Relaxed point defects in Na2BeSiO4 (Pca21)

Each is one defect in a periodic cell, named by the atoms that it adds and removes. Nearby atoms may have rearranged, and its site needn't be the most stable one. Unless it was free, the lattice is the bulk crystal's, which may come from another functional.

One Si vacancy (Be16Na32O64Si15, charge -3, atomic moments summing to 0.8 μB), loosely relaxed in r2SCAN:
127
Lattice="0 -9.7956 0 -9.8379 0 0 0 0 -13.8164" pbc="T T T"
Na -9.714 -9.716 -13.758
Be -2.3 -2.479 -13.795
Be -2.188 -7.391 -13.737
Be -7.09 -7.313 -13.744
O -8.599 -3.162 -13.701
Be -7.353 -2.193 -13.481
O -5.64 -8.05 -13.173
O -0.745 -6.798 -13.232
O -5.916 -3.023 -13.151
O -0.95 -1.784 -13.193
O -3.294 -3.013 -12.579
O -3.096 -7.693 -12.399
Na -7.294 -4.852 -12.375
O -8.054 -7.088 -12.332
Si -9.526 -2.374 -12.255
Na -2.262 -5.136 -12.177
O -8.059 -1.491 -12.222
Na -2.268 -0.156 -12.136
Na -7.125 -9.361 -11.964
Si -4.671 -7.481 -12.008
Si -9.637 -7.264 -11.982
Si -4.785 -2.597 -12.05
O -4.937 -0.991 -11.77
O -0.207 -8.81 -11.685
O -5.018 -5.907 -11.719
O -0.183 -3.893 -11.707
O -0.133 -6.358 -10.657
O -5.029 -3.414 -10.652
O -0.128 -1.531 -10.724
O -4.943 -8.329 -10.625
Na -2.074 -2.686 -10.567
Be -9.714 -9.769 -10.411
Be -4.759 -5.007 -10.378
Be -9.696 -4.741 -10.4
Be -4.738 -0.16 -10.378
Na -7.183 -2.286 -10.281
Na -2.17 -7.51 -10.245
Na -7.094 -7.115 -10.249
O -8.113 -4.446 -9.969
O -3.198 -5.342 -9.923
O -3.235 -0.594 -9.877
O -8.194 -9.202 -9.842
O -0.909 -9.245 -9.173
O -5.772 -5.469 -9.157
O -5.849 -0.588 -9.229
O -0.867 -4.297 -9.137
Si -7.198 -4.823 -8.68
Si -7.215 -9.695 -8.646
Na -9.652 -7.369 -8.594
Si -2.272 -4.956 -8.64
Na -4.729 -2.471 -8.597
Na -9.737 -2.352 -8.602
Si -2.295 -0.112 -8.641
Na -4.771 -7.372 -8.539
O -3.077 -8.759 -7.773
O -6.75 -8.404 -7.75
O -1.871 -6.308 -7.806
O -7.952 -5.971 -7.797
O -6.83 -3.5 -7.802
O -7.967 -1.036 -7.753
O -3.038 -3.878 -7.681
O -1.855 -1.382 -7.723
Na -0.003 -4.968 -7.021
Na -0.036 -0.07 -6.952
Na -5.007 -9.693 -6.935
Be -2.627 -7.436 -6.87
Na -5.047 -4.788 -6.888
Be -7.553 -2.357 -6.853
Be -7.521 -7.262 -6.822
Be -2.63 -2.497 -6.831
O -4.058 -1.831 -6.382
O -8.94 -7.92 -6.313
O -4.037 -6.744 -6.341
O -9.006 -2.976 -6.338
O -1.69 -7.866 -5.632
O -6.586 -6.779 -5.595
O -6.57 -1.986 -5.631
O -1.728 -2.837 -5.548
Na -2.597 -5.028 -5.326
Si -0.168 -7.452 -5.153
Na -2.642 -0.216 -5.176
Si -5.072 -7.183 -5.138
Si -0.176 -2.524 -5.115
Si -5.05 -2.279 -5.145
Na -7.803 -4.552 -5.026
Na -7.634 -9.744 -4.936
O -4.842 -8.774 -4.867
O -0.04 -5.84 -4.948
O -9.799 -0.925 -4.863
O -4.65 -3.842 -4.838
O -9.775 -8.279 -3.774
O -4.716 -6.368 -3.77
O -9.767 -3.414 -3.79
O -4.687 -1.388 -3.826
Be -5.045 -9.611 -3.465
Be -0.267 -5.014 -3.48
Be -5.003 -4.774 -3.487
Be -0.189 -0.085 -3.465
Na -2.601 -7.471 -3.4
O -6.489 -4.33 -3.297
Na -2.67 -2.637 -3.341
O -1.879 -5.265 -3.145
O -1.715 -0.477 -2.988
O -6.56 -9.293 -2.937
Na -7.374 -6.699 -2.921
O -3.989 -9.12 -2.299
O -9.241 -5.509 -2.311
O -9.007 -0.476 -2.287
O -4.099 -4.3 -2.19
Na -5.355 -2.491 -1.934
Si -2.651 -4.912 -1.761
Si -7.558 -9.78 -1.748
Na -0.042 -2.467 -1.688
Si -2.639 -0.037 -1.723
Na -9.789 -7.51 -1.608
Na -4.965 -7.249 -1.559
Na -7.63 -4.272 -1.506
O -1.865 -3.754 -0.932
O -3.106 -1.332 -0.851
O -6.883 -1.209 -0.911
O -1.852 -8.729 -0.808
O -2.931 -6.217 -0.814
O -7.878 -8.534 -0.741
O -6.705 -6.057 -0.685
Na -0.021 -4.888 -0.172
Na -4.997 -0.232 -0.125
Na -4.901 -4.941 -0.036

One interstitial O atom (Be16Na32O65Si16, charge -2), loosely relaxed in r2SCAN:
129
Lattice="0 -9.7956 0 -9.8379 0 0 0 0 -13.8164" pbc="T T T"
Be -7.22 -2.447 -13.772
Na -4.933 -0.147 -13.754
Na -9.765 -0.024 -13.776
Be -2.255 -7.51 -13.719
Be -7.176 -7.31 -13.69
Na -4.804 -5.006 -13.728
O -0.767 -6.868 -13.265
O -3.632 -1.861 -13.27
O -5.73 -7.962 -13.211
O -5.894 -3.13 -13.225
O -0.946 -1.938 -13.149
O -8.205 -1.934 -12.557
O -3.178 -7.655 -12.383
O -8.079 -6.965 -12.371
Na -2.361 -0.186 -12.194
Na -7.209 -9.587 -12.091
Na -1.999 -5.265 -12.111
Si -4.731 -2.617 -12.118
Si -4.757 -7.473 -11.979
Si -9.637 -7.278 -12.002
Si -9.687 -2.353 -12.028
O -3.54 -3.846 -11.939
Na -7.085 -4.655 -11.82
O -0.08 -8.855 -11.694
O -5.168 -5.943 -11.678
O -0.008 -3.951 -11.734
O -5.243 -1.057 -11.605
Be -4.436 -4.717 -10.848
O -0.171 -6.383 -10.674
O -5.019 -8.377 -10.644
O -5.371 -3.398 -10.637
O -0.106 -1.524 -10.637
Na -2.244 -2.657 -10.428
Na -7.139 -2.129 -10.413
Be -9.675 -9.722 -10.336
Be -9.7 -4.765 -10.321
Be -4.817 -0.202 -10.337
Na -2.253 -7.558 -10.232
Na -7.017 -7.149 -10.21
O -8.117 -9.39 -9.874
O -3.216 -0.536 -9.9
O -3.3 -5.467 -9.837
O -8.244 -4.367 -9.727
O -0.982 -4.288 -9.205
O -0.878 -9.254 -9.149
O -5.772 -0.579 -9.034
O -5.961 -5.578 -8.908
Si -7.184 -9.713 -8.575
Na -4.718 -7.303 -8.609
Si -2.349 -4.976 -8.633
Na -4.905 -2.62 -8.581
Na -9.67 -2.434 -8.558
Si -2.29 -0.106 -8.632
Na -9.716 -7.288 -8.533
Si -7.283 -4.818 -8.482
O -6.807 -8.339 -7.784
O -3.016 -8.736 -7.736
O -1.885 -6.261 -7.722
O -3.068 -3.862 -7.673
O -1.907 -1.383 -7.689
O -6.854 -3.505 -7.588
O -7.943 -0.991 -7.608
O -8.119 -5.872 -7.532
Na -4.943 -9.676 -6.939
Na -5 -4.862 -6.93
Na -0.168 -4.876 -6.931
Na -0.07 -0.102 -6.932
Be -2.603 -7.419 -6.817
Be -7.572 -7.254 -6.837
Be -2.69 -2.516 -6.802
Be -7.586 -2.35 -6.745
O -8.989 -7.943 -6.39
O -4.038 -6.803 -6.261
O -9.06 -2.949 -6.296
O -4.122 -1.872 -6.274
O -1.645 -7.771 -5.541
O -6.613 -6.968 -5.523
O -1.751 -2.899 -5.501
O -6.683 -2.031 -5.417
Na -2.639 -5.101 -5.27
Na -7.617 -4.711 -5.276
Si -0.089 -7.424 -5.163
Na -2.601 -0.152 -5.214
Na -7.613 -9.574 -5.127
Si -5.07 -7.274 -5.082
Si -0.211 -2.531 -5.07
Si -5.118 -2.352 -5.064
O -9.746 -5.826 -4.87
O -4.759 -8.85 -4.756
O -4.799 -3.938 -4.78
O -0.028 -0.935 -4.789
O -9.405 -8.241 -3.852
O -4.804 -6.42 -3.714
O -9.679 -3.399 -3.737
O -4.803 -1.524 -3.692
Be -0.124 -9.732 -3.49
Be -0.156 -5.004 -3.461
Be -5.064 -9.735 -3.369
Na -2.707 -7.461 -3.427
Be -5.094 -4.824 -3.404
Na -2.791 -2.836 -3.447
Na -7.473 -7.114 -3.343
Na -7.542 -2.348 -3.19
O -1.675 -9.463 -3.135
O -6.604 -9.283 -2.952
O -1.731 -5.263 -3.037
O -6.66 -4.536 -3.02
O -8.995 -5.545 -2.265
O -9 -0.527 -2.27
O -4.079 -4.401 -2.174
O -4.072 -9.406 -2.092
Si -2.52 -0.053 -1.816
Si -7.566 -9.742 -1.716
Na -0.129 -7.519 -1.67
Si -2.646 -5.043 -1.697
Si -7.588 -4.89 -1.728
Na -5.011 -7.385 -1.587
Na -0.187 -2.508 -1.634
O -2.316 -1.639 -1.603
Na -4.829 -2.35 -1.459
O -2.933 -6.492 -0.999
O -8.014 -3.55 -0.909
O -6.813 -1.139 -0.907
O -6.826 -6.012 -0.822
O -7.948 -8.482 -0.749
O -1.958 -8.978 -0.554
O -1.959 -4.021 -0.642
Be -2.32 -2.439 -0.124
Na -9.763 -4.845 -0.031

One interstitial O atom (Be16Na32O65Si16, charge -1, atomic moments summing to 0.9 μB), loosely relaxed in r2SCAN:
129
Lattice="0 -9.7956 0 -9.8379 0 0 0 0 -13.8164" pbc="T T T"
Na -4.892 -0.092 -13.787
Na -9.761 -0.04 -13.763
Be -2.274 -7.542 -13.728
Be -7.215 -7.323 -13.714
Be -7.219 -2.445 -13.74
O -3.68 -1.894 -13.384
O -5.764 -7.934 -13.222
O -0.831 -6.854 -13.231
O -0.95 -1.965 -13.193
O -5.886 -3.139 -13.127
O -8.225 -1.943 -12.541
O -3.228 -7.729 -12.416
O -8.11 -6.947 -12.403
Na -2.348 -0.275 -12.184
Na -7.231 -9.591 -12.133
Na -2.199 -5.149 -12.06
Si -4.711 -2.512 -12.112
Si -4.784 -7.464 -11.995
Si -9.664 -7.266 -12.005
Na -7.197 -4.715 -11.971
Si -9.723 -2.366 -12.032
O -0.091 -8.845 -11.69
O -5.102 -5.894 -11.715
O -0.032 -3.966 -11.748
O -3.313 -3.293 -11.625
O -5.228 -1.018 -11.585
O -0.135 -6.385 -10.655
O -0.15 -1.519 -10.651
O -5.107 -8.324 -10.646
O -5.217 -3.464 -10.632
Na -7.091 -2.147 -10.474
Be -4.842 -5.031 -10.351
Be -9.713 -4.77 -10.35
Be -9.677 -9.722 -10.34
Na -2.236 -7.608 -10.331
Be -4.811 -0.123 -10.32
Na -7.155 -7.233 -10.192
Na -2.153 -2.482 -9.961
O -8.103 -9.439 -9.895
O -3.212 -0.359 -9.903
O -3.334 -5.553 -9.781
O -8.22 -4.301 -9.786
O -5.899 -5.504 -9.156
O -0.973 -4.337 -9.202
O -0.851 -9.218 -9.128
O -5.745 -0.568 -9.04
Si -7.174 -9.736 -8.589
Na -4.736 -7.352 -8.567
Si -2.346 -5.007 -8.616
Si -7.239 -4.788 -8.581
Na -9.569 -2.478 -8.585
Na -4.848 -2.537 -8.552
Si -2.273 -0.042 -8.613
Na -9.757 -7.258 -8.529
O -6.807 -8.357 -7.801
O -1.917 -1.4 -7.773
O -1.874 -6.243 -7.653
O -7.997 -5.907 -7.67
O -3.086 -3.844 -7.733
O -6.777 -3.523 -7.655
O -2.986 -8.739 -7.645
O -7.912 -1.024 -7.625
Na -0.082 -4.927 -6.959
Na -0.028 -0.101 -6.962
Na -4.943 -9.696 -6.91
Be -7.564 -7.271 -6.858
Na -4.982 -4.833 -6.895
Be -2.603 -7.404 -6.767
Be -2.665 -2.524 -6.826
Be -7.543 -2.374 -6.766
O -9.015 -7.885 -6.422
O -4.061 -6.789 -6.266
O -9.003 -2.991 -6.32
O -4.089 -1.886 -6.276
O -1.707 -2.915 -5.558
O -1.659 -7.731 -5.48
O -6.632 -6.975 -5.539
O -6.651 -2.053 -5.45
Na -2.571 -5.137 -5.268
Si -0.087 -7.408 -5.153
Na -7.61 -4.713 -5.226
Na -2.594 -0.13 -5.21
Na -7.595 -9.57 -5.11
Si -5.088 -7.273 -5.085
Si -0.173 -2.542 -5.111
Si -5.092 -2.361 -5.068
O -9.745 -5.811 -4.852
O -4.771 -8.849 -4.764
O -4.783 -3.945 -4.768
O -9.828 -0.942 -4.836
O -9.368 -8.25 -3.873
O -9.657 -3.387 -3.758
O -4.836 -6.427 -3.713
O -4.795 -1.525 -3.703
Be -0.089 -9.747 -3.517
Be -0.171 -4.975 -3.452
Na -2.763 -2.884 -3.483
Be -5.046 -9.74 -3.373
Na -2.729 -7.478 -3.386
Be -5.114 -4.834 -3.402
Na -7.466 -7.115 -3.324
Na -7.536 -2.339 -3.241
O -1.633 -9.478 -3.146
O -1.756 -5.173 -3.011
O -6.691 -4.533 -3.023
O -6.571 -9.28 -2.914
O -8.961 -0.558 -2.305
O -9.043 -5.522 -2.243
O -4.036 -9.426 -2.111
O -4.134 -4.426 -2.147
Si -2.486 -0.083 -1.838
Si -7.554 -9.761 -1.706
Na -0.14 -7.539 -1.668
Si -2.697 -5.06 -1.677
Si -7.621 -4.892 -1.732
Na -0.141 -2.502 -1.655
Na -5.043 -7.43 -1.62
O -2.279 -1.676 -1.646
Na -4.841 -2.345 -1.515
O -2.944 -6.548 -1.05
O -6.86 -6.038 -0.853
O -7.994 -3.569 -0.862
O -6.798 -1.148 -0.874
O -7.976 -8.51 -0.74
O -1.942 -9.016 -0.561
O -2.094 -4.076 -0.53
Be -2.322 -2.451 -0.18
Na -4.948 -5.036 -0.003
Na -0.003 -4.845 -0.032

One interstitial Na atom (Be16Na33O64Si16, charge +1), loosely relaxed in r2SCAN:
129
Lattice="0 -9.7956 0 -9.8379 0 0 0 0 -13.8164" pbc="T T T"
Na -4.844 -4.994 -13.814
Be -2.285 -2.535 -13.798
Be -2.292 -7.424 -13.694
Be -7.193 -7.315 -13.717
Be -7.246 -2.365 -13.75
O -5.739 -7.926 -13.207
O -0.823 -6.807 -13.226
O -5.826 -3.043 -13.194
O -0.902 -1.853 -13.203
O -3.213 -2.98 -12.564
O -8.185 -1.895 -12.483
O -3.192 -7.767 -12.367
O -8.121 -7.052 -12.395
Na -2.243 -5.133 -12.172
Na -7.159 -4.854 -12.236
Na -7.293 -9.47 -12.109
Si -4.71 -2.593 -12.087
Na -2.311 -0.139 -12.125
Si -4.754 -7.478 -11.977
Si -9.692 -7.294 -12.006
Si -9.703 -2.316 -12.033
O -0.037 -3.922 -11.757
O -4.959 -1.001 -11.774
O -0.17 -8.868 -11.697
O -5.007 -5.892 -11.666
O -0.15 -6.407 -10.662
O -4.936 -3.398 -10.684
Na -6.85 -2.178 -10.706
O -5.11 -8.353 -10.635
O -0.179 -1.531 -10.615
Be -4.653 -4.976 -10.353
Be -9.604 -4.851 -10.426
Na -2.355 -2.662 -10.412
Be -4.811 -0.151 -10.354
Be -9.76 -9.708 -10.312
Na -7.22 -7.191 -10.252
Na -2.292 -7.442 -10.201
O -7.97 -4.601 -10.045
O -3.058 -5.229 -9.944
O -8.229 -9.312 -9.816
O -3.302 -0.533 -9.791
O -0.672 -4.283 -9.153
Na -8.716 -2.7 -9.193
O -5.926 -0.684 -9.235
O -0.951 -9.272 -9.113
O -5.6 -5.362 -9.073
Si -7.108 -4.915 -8.682
Si -2.144 -4.845 -8.655
Si -2.415 -9.725 -8.567
Na -9.715 -7.369 -8.569
Na -4.835 -2.507 -8.59
Si -7.269 -0.014 -8.594
Na -4.952 -7.37 -8.487
Na -0.729 -2.43 -7.967
O -3.13 -8.432 -7.901
O -7.838 -6.136 -7.897
O -6.995 -3.576 -7.759
O -2.844 -3.599 -7.845
O -1.843 -6.107 -7.678
O -8.069 -1.127 -7.689
O -6.783 -8.575 -7.645
O -2.183 -1.011 -7.366
Na -4.821 -4.664 -6.951
Na -4.884 -9.693 -6.943
Na -9.68 -5.156 -6.949
Na -0.098 -0.018 -6.886
Be -7.526 -7.358 -6.831
Be -2.658 -7.269 -6.841
Be -7.702 -2.457 -6.761
Be -2.83 -2.382 -6.705
O -4.342 -1.998 -6.375
O -8.998 -7.895 -6.334
O -9.174 -3.072 -6.311
O -4.055 -6.644 -6.244
O -1.713 -7.767 -5.586
O -6.633 -6.914 -5.552
O -1.861 -2.778 -5.446
O -6.816 -2.175 -5.434
Na -7.592 -9.665 -5.203
Si -0.172 -7.454 -5.122
Si -5.088 -7.194 -5.095
Na -2.58 -5.066 -5.112
Na -7.474 -4.703 -5.092
Si -0.274 -2.57 -5.054
Si -5.233 -2.402 -5.073
Na -2.604 -0.156 -5.131
O -4.775 -8.787 -4.843
O -9.719 -5.876 -4.811
O -4.885 -3.968 -4.778
O -9.759 -0.996 -4.802
O -9.711 -8.323 -3.773
O -4.848 -1.475 -3.788
O -4.855 -6.4 -3.684
O -9.803 -3.44 -3.712
Be -5.089 -9.66 -3.473
Na -2.733 -7.557 -3.411
Na -7.616 -7.194 -3.381
Be -0.151 -5.058 -3.42
Be -5.073 -4.803 -3.394
Be -0.163 -0.111 -3.441
Na -2.765 -2.564 -3.26
Na -7.709 -2.313 -3.279
O -6.635 -9.313 -3.024
O -1.708 -0.436 -2.974
O -1.671 -5.507 -2.942
O -6.586 -4.379 -2.875
O -4.06 -9.211 -2.264
O -8.92 -5.511 -2.254
O -3.99 -4.334 -2.257
O -8.971 -0.574 -2.253
Si -7.556 -9.73 -1.747
Na -0.166 -7.401 -1.655
Si -2.607 -5.002 -1.708
Si -7.564 -4.83 -1.659
Na -5.105 -2.46 -1.674
Si -2.669 -0.066 -1.714
Na -5.044 -7.302 -1.587
Na -0.146 -2.471 -1.617
O -1.828 -3.841 -0.866
O -3.07 -1.417 -0.886
O -6.806 -1.09 -0.869
O -1.939 -8.768 -0.752
O -7.931 -8.426 -0.839
O -3.039 -6.26 -0.756
O -8.02 -3.52 -0.792
O -6.826 -5.928 -0.703
Na -4.919 -0.111 -0.065
Na -9.806 -9.704 -0.036
Na -9.808 -4.83 -0.046

One interstitial Be atom (Be17Na32O64Si16, charge +2), loosely relaxed in r2SCAN:
129
Lattice="0 -9.7956 0 -9.8379 0 0 0 0 -13.8164" pbc="T T T"
Be -2.308 -7.388 -13.791
Be -2.213 -2.534 -13.767
Na -4.685 -9.786 -13.731
Be -7.25 -7.262 -13.691
Be -6.867 -2.365 -13.465
O -0.328 -2.039 -13.491
O -5.806 -7.884 -13.229
O -0.882 -6.766 -13.224
O -5.508 -3.073 -13.178
O -3.244 -7.887 -12.545
O -8.164 -6.95 -12.397
O -2.951 -2.69 -12.364
O -7.914 -2.178 -12.249
Na -7.077 -9.625 -12.017
Si -4.752 -7.467 -12.043
Si -9.725 -7.225 -11.999
Na -2.261 -5.069 -11.971
Na -7.145 -4.821 -12.016
Si -4.542 -2.548 -11.952
Si -9.521 -2.42 -11.974
Na -2.309 -0.251 -11.945
O -4.911 -5.867 -11.759
O -0.213 -8.803 -11.714
O -0.104 -3.958 -11.716
O -4.934 -0.989 -11.697
O -0.2 -1.464 -10.781
O -5.068 -8.312 -10.68
O -0.193 -6.384 -10.636
O -4.797 -3.436 -10.612
Be -9.713 -9.664 -10.369
Na -2.251 -7.608 -10.332
Be -4.706 -5.074 -10.331
Be -9.719 -4.812 -10.319
Be -4.762 -0.101 -10.326
Na -7.185 -7.233 -10.212
Na -2.21 -2.586 -10.096
Na -6.97 -2.378 -10.142
O -8.166 -9.338 -9.935
O -8.187 -4.405 -9.873
O -3.241 -5.562 -9.775
O -3.238 -0.416 -9.826
O -5.849 -5.509 -9.241
O -0.932 -4.35 -9.152
O -5.816 -0.583 -9.177
O -0.884 -9.231 -9.14
Si -7.234 -9.75 -8.663
Si -2.3 -5.02 -8.562
Si -7.219 -4.859 -8.643
Na -9.69 -2.454 -8.597
Si -2.275 -0.064 -8.569
Na -4.763 -7.381 -8.55
Na -9.767 -7.304 -8.519
Na -4.761 -2.474 -8.494
O -6.779 -3.548 -7.77
O -1.878 -1.42 -7.752
O -7.981 -1.114 -7.799
O -6.858 -8.453 -7.742
O -7.966 -5.987 -7.738
O -3.072 -3.86 -7.71
O -3 -8.769 -7.595
O -1.874 -6.259 -7.582
Na -5.023 -9.692 -6.955
Na -0.015 -0.14 -6.983
Na -0.013 -5.039 -6.922
Na -4.993 -4.845 -6.947
Be -7.566 -2.411 -6.888
Be -7.603 -7.304 -6.834
Be -2.641 -2.535 -6.835
Be -2.654 -7.419 -6.73
O -8.997 -3.052 -6.379
O -9.055 -7.944 -6.316
O -4.076 -1.868 -6.296
O -4.116 -6.802 -6.238
O -1.698 -2.923 -5.561
O -6.671 -1.997 -5.6
O -6.71 -6.934 -5.521
O -1.749 -7.758 -5.398
Na -2.6 -5.145 -5.319
Na -2.832 -0.096 -5.29
Na -7.526 -9.57 -5.239
Na -7.562 -4.717 -5.163
Si -0.149 -2.606 -5.172
Si -5.149 -2.341 -5.152
Si -0.17 -7.473 -5.079
Si -5.173 -7.241 -5.067
O -4.957 -8.839 -4.769
O -4.872 -3.929 -4.841
O -9.702 -1.014 -4.836
O -9.675 -5.914 -4.75
O -9.641 -3.43 -3.809
O -4.854 -1.521 -3.765
O -9.671 -8.387 -3.735
O -4.923 -6.381 -3.69
Na -2.946 -2.782 -3.687
Be -0.389 -0.045 -3.747
Na -7.62 -2.177 -3.463
Be -5.159 -9.755 -3.429
Be -0.145 -4.987 -3.443
Be -5.129 -4.756 -3.434
Na -2.773 -7.417 -3.299
Na -7.612 -7.232 -3.29
O -1.767 -0.47 -3.118
O -1.72 -5.274 -3.021
O -6.738 -9.571 -2.91
O -6.648 -4.317 -2.916
O -4.064 -4.275 -2.274
O -4.114 -9.294 -2.231
O -9.001 -5.358 -2.168
Na -0.852 -2.358 -2.179
Si -2.641 -0.025 -1.798
Na -0.128 -7.307 -1.66
Si -2.674 -4.937 -1.744
Si -7.585 -4.741 -1.671
O -8.876 -0.971 -1.729
Na -5.089 -7.321 -1.593
Na -4.984 -2.336 -1.612
Si -7.514 -0.021 -1.513
O -1.887 -8.62 -1.015
O -7.982 -8.406 -0.859
O -3.068 -6.266 -0.893
O -1.934 -3.849 -0.782
O -7.927 -3.356 -0.75
O -2.808 -1.329 -0.83
O -6.889 -5.853 -0.713
Be -8.87 -2.101 -0.631
O -6.668 -0.972 -0.476
Na -4.876 -5.058 -0.058
Na -0.118 -9.506 -0.005
Na -0.027 -4.794 -0.023

One interstitial Si atom (Be16Na32O64Si17, charge +4), loosely relaxed in r2SCAN:
129
Lattice="0 -9.7956 0 -9.8379 0 0 0 0 -13.8164" pbc="T T T"
Be -2.267 -2.487 -13.772
Be -7.186 -2.37 -13.792
Be -2.243 -7.419 -13.745
Be -7.157 -7.234 -13.695
O -0.79 -6.75 -13.261
O -5.756 -3.026 -13.268
O -0.859 -1.809 -13.256
O -5.729 -7.889 -13.156
O -3.195 -2.862 -12.501
O -8.13 -2.033 -12.515
O -3.118 -7.845 -12.443
O -8.077 -6.778 -12.405
Na -7.249 -9.595 -12.302
Na -2.294 -5.075 -12.29
Na -6.941 -4.743 -12.188
Si -9.622 -7.189 -12.059
Si -4.733 -2.543 -12.086
Si -9.674 -2.277 -12.085
Na -2.271 -0.202 -12.068
Si -4.647 -7.488 -11.998
O -5.043 -0.968 -11.763
O -9.832 -8.77 -11.749
O -4.819 -5.884 -11.695
O -0.167 -3.862 -11.74
O -0.134 -6.3 -10.69
Be -9.401 -4.857 -10.735
O -5.07 -3.398 -10.728
O -0.129 -1.445 -10.712
O -4.919 -8.331 -10.612
Na -6.976 -2.141 -10.559
Na -2.167 -2.744 -10.463
Be -9.686 -9.662 -10.406
Be -4.721 -4.936 -10.391
Be -4.776 -0.158 -10.371
Na -2.184 -7.416 -10.318
Na -7.046 -7.286 -10.327
O -8.1 -4.385 -10.01
O -8.199 -9.324 -9.769
O -3.144 -5.02 -9.799
O -3.281 -0.696 -9.811
O -0.968 -9.194 -9.287
O -5.717 -5.421 -9.188
O -5.838 -0.618 -9.186
Na -9.152 -2.508 -8.937
Na -9.584 -7.448 -8.702
Si -7.176 -4.87 -8.75
Si -2.273 -0.127 -8.699
Si -7.183 -9.745 -8.58
Na -4.748 -2.485 -8.636
Na -4.807 -7.432 -8.543
Si -2.332 -5.013 -8.454
O -1.045 -3.948 -8.52
O -7.887 -6.075 -7.934
O -1.679 -1.48 -7.864
O -1.873 -6.401 -7.836
O -6.955 -3.582 -7.76
O -6.75 -8.467 -7.674
O -2.943 -8.936 -7.606
O -7.881 -1.081 -7.595
O -2.944 -3.942 -7.216
Si -1.474 -2.928 -7.204
Na -4.936 -9.662 -6.976
Na -9.69 -5.344 -6.998
Na -9.826 -0.034 -6.99
Be -7.512 -7.293 -6.859
Be -7.367 -2.366 -6.91
Be -2.622 -7.532 -6.827
Na -5.307 -5.026 -6.801
O -9.777 -3.036 -6.496
O -4.056 -6.858 -6.391
O -8.986 -7.856 -6.332
O -4.458 -1.893 -6.28
Be -3.531 -3.104 -5.909
O -6.585 -6.773 -5.591
O -1.72 -7.761 -5.506
O -1.985 -2.617 -5.482
O -6.953 -2.402 -5.391
Na -2.742 -0.081 -5.157
Na -7.597 -9.581 -5.109
Si -0.162 -7.454 -5.107
Si -5.069 -7.251 -5.148
Na -2.568 -5.548 -4.972
Si -0.342 -2.45 -4.962
Si -5.384 -2.328 -4.982
O -4.931 -8.846 -4.854
O -9.793 -5.843 -4.854
Na -7.696 -4.72 -4.944
O -4.566 -3.809 -4.86
O -9.731 -0.931 -4.843
O -9.668 -8.283 -3.752
O -4.636 -6.366 -3.837
O -9.825 -3.409 -3.753
O -5.117 -1.47 -3.665
Be -5.167 -9.608 -3.405
Na -7.574 -7.163 -3.402
Be -0.147 -5.067 -3.423
Be -4.932 -4.824 -3.411
Be -0.142 -0.052 -3.41
Na -2.581 -7.576 -3.186
Na -2.814 -2.522 -3.087
Na -7.638 -2.269 -3.094
O -6.456 -4.416 -3.021
O -1.689 -0.474 -3.032
O -6.634 -9.143 -2.909
O -1.6 -5.495 -2.879
O -8.811 -5.469 -2.389
O -4.026 -9.218 -2.321
O -3.934 -4.325 -2.273
O -8.947 -0.515 -2.246
Si -7.447 -4.82 -1.771
Si -2.632 -0.056 -1.757
Si -7.56 -9.65 -1.669
Si -2.565 -4.989 -1.67
Na -5.027 -7.308 -1.632
Na -0.051 -7.332 -1.629
Na -5.078 -2.452 -1.576
Na -0.131 -2.42 -1.589
O -7.9 -3.477 -0.962
O -1.88 -8.695 -0.899
O -3.032 -1.387 -0.906
O -3.032 -6.252 -0.759
O -6.747 -5.926 -0.807
O -1.818 -3.826 -0.811
O -6.791 -1.021 -0.828
O -7.964 -8.396 -0.705
Na -0.013 -9.621 -0.057
Na -9.694 -4.774 -0.077
Na -4.849 -0.063 -0.056
Na -4.814 -5.001 -0.029
